Relaxed surfaces of Na2S2O7 (C2)

Miller indices refer to the conventional cell with roughly a = 6.9 Å, b = 9.1 Å, c = 4.7 Å, beta = 100.0°. A slab's termination, or an adsorbate's site, needn't be the most stable one. Unless it was free, the lattice is the bulk crystal's, which may come from another functional.

A (11-1) slab (6 Na, 21 O and 6 S atoms), relaxed in r2SCAN with the first 14 atoms held:
33
Lattice="5.6688 0 0 -2.0828 6.5879 0 0 0 26.9508" pbc="T T F"
O 3.327 1.552 11.328
O -0.565 4.767 11.279
O -0.06 0.84 11.802
S -0.03 4.613 12.618
O 0.832 3.477 12.802
Na 1.736 1.424 13.035
O 0.493 5.832 13.206
O 4.214 4.345 13.407
O 3.56 2.154 14.311
Na 2.37 6.533 14.51
S 3.857 3.495 14.777
O 0.891 0.889 15.148
O 2.701 4.262 15.197
O -0.686 3.55 15.672
O 0.123 2.328 7.454
S 0.656 2.065 8.749
O 1.343 0.814 8.957
Na 0.318 5.437 9.191
O 1.306 3.221 9.368
O 4.906 1.95 9.677
O 2.214 6.193 10.207
S 4.532 0.901 10.84
Na 2.962 3.838 10.798
S 1.447 0.612 16.447
O 0.603 6.431 16.459
Na 1.15 4.078 16.932
O -1.805 6.234 17.037
O 1.536 1.751 17.355
O 3.035 4.5 18.472
S 3.813 5.705 18.619
Na 3.108 0.794 18.85
O -0.466 5.53 18.998
O 5.223 0.19 19.326

A (001) slab (12 Na, 42 O and 12 S atoms), relaxed in r2SCAN with the first 26 atoms held:
66
Lattice="6.9106 0 0 0 8.988 0 0 0 28.7785" pbc="T T F"
Na 2.428 1.514 12.063
Na 5.883 2.582 12.063
Na 5.883 6.008 12.063
Na 2.428 7.076 12.063
O 0.43 1.043 13.181
O 3.885 5.537 13.181
O 3.16 3.217 13.348
O 6.615 7.711 13.348
O 6.69 4.328 13.481
O 3.235 8.822 13.481
S 3.375 4.47 14.02
S 6.831 8.964 14.02
O 5.369 0.65 14.389
O 1.914 5.144 14.389
S 0.453 4.47 14.759
S 3.908 8.964 14.759
O 4.048 4.328 15.297
O 0.593 8.822 15.297
O 0.669 3.217 15.431
O 4.124 7.711 15.431
O 3.399 1.043 15.598
O 6.854 5.537 15.598
Na 1.4 1.514 16.716
Na 4.856 2.582 16.716
Na 4.856 6.008 16.716
Na 1.4 7.076 16.716
Na 6.342 2.383 8.235
O 4.549 4.416 8.325
O 1.2 1.029 8.58
O 0.883 7.615 8.594
Na 6.085 6.162 8.65
O 5.198 0.366 8.833
O 0.731 4.345 8.839
S 1.221 8.798 9.349
O 3.543 2.596 9.598
S 4.073 3.921 9.609
O 2.841 4.926 10.028
S 1.271 4.489 10.181
S 5.351 8.869 10.185
O 5.056 7.446 10.338
O 2.335 8.657 10.266
O 0.038 0.004 10.508
O 5.048 4.2 10.664
O 0.815 5.691 10.861
O 1.183 3.282 10.969
O 4.819 0.707 11.245
O 2.464 5.201 17.533
O 6.1 7.776 17.81
O 6.469 1.197 17.918
O 2.235 8.694 18.115
O 0.335 4.498 18.271
O 2.228 2.952 18.441
O 4.949 4.163 18.513
S 1.932 4.375 18.593
S 6.013 8.983 18.597
O 4.442 0.432 18.751
O 3.74 7.09 19.181
S 3.211 8.415 19.169
S 6.063 4.304 19.429
O 2.085 4.86 19.945
O 6.553 8.839 19.939
Na 1.199 1.668 20.128
O 6.4 3.121 20.184
O 6.084 5.523 20.198
Na 0.941 6.877 20.544
O 2.735 8.91 20.454

A (110) slab (4 Na, 14 O and 4 S atoms), relaxed in r2SCAN with the first 9 atoms held:
22
Lattice="4.7649 0 0 0.7451 5.6196 0 0 0 24.0959" pbc="T T F"
O 1.523 3.786 10.071
S 2.451 4.83 10.458
O 1.097 0.426 10.927
Na 4.765 2.383 11.156
O 3.554 4.383 11.29
O 3.242 1.733 12.806
O 1.211 3.069 13.039
Na 4.765 5.123 13.213
S 2.313 2.396 13.7
O 4.781 5.613 7.409
O 2.126 1.498 7.538
Na 1.187 3.615 7.826
S 3.143 0.758 8.253
O 3.064 5.095 8.957
O 3.763 1.506 9.317
O 1.684 1.061 14.432
O 2.934 3.218 14.712
O 4.493 0.154 15.453
S 0.88 0.937 15.876
O 0.591 2.277 16.319
Na 4.001 4.099 16.438
O 1.779 0.208 16.739

A (021) slab (8 Na, 28 O and 8 S atoms), relaxed in r2SCAN with the first 20 atoms held:
44
Lattice="6.9094 0 0 -2.4283 6.4699 0 0 0 27.749" pbc="T T F"
O -0.083 2.797 11.721
O 1.809 1.228 11.765
Na 4.451 2.768 11.991
S -0.793 6.072 11.992
O 2.186 3.474 12.321
O -2.136 5.798 12.427
S 1.106 2.525 12.506
Na 2.543 5.743 12.759
O 0.212 5.73 12.982
O 4.716 1.311 13.875
O 0.819 2.187 13.874
O 4.581 3.366 14.997
O 2.689 4.935 14.953
S 4.408 1.74 15.225
Na 0.314 4.906 15.224
O -1.951 5.612 15.554
O 3.064 1.466 15.66
S 3.878 4.663 15.738
Na 0.834 1.411 15.992
O 5.412 1.398 16.214
O 3.86 3.528 7.572
O 3.959 0.617 8.555
O 3.489 5.608 8.65
S 3.332 3.975 8.819
O 6.237 1.425 8.987
Na 1.76 1.107 9.069
O 1.928 3.66 9.07
S 5.19 0.452 9.288
Na -0.378 3.672 9.469
O 4.18 3.678 9.972
O -0.479 5.658 10.641
O 4.991 0.253 10.71
O 0.536 3.435 17.038
O 3.608 4.314 17.112
O -0.114 5.443 18.012
O 0.929 0.869 18.402
S 0.22 3.88 18.381
Na 5.536 0.909 18.451
O -0.996 3.288 18.921
S 2.011 0.184 19.097
O 3.256 0.957 19.085
Na 3.504 3.296 19.083
O 1.325 3.911 19.307
O -0.763 6.048 20.342
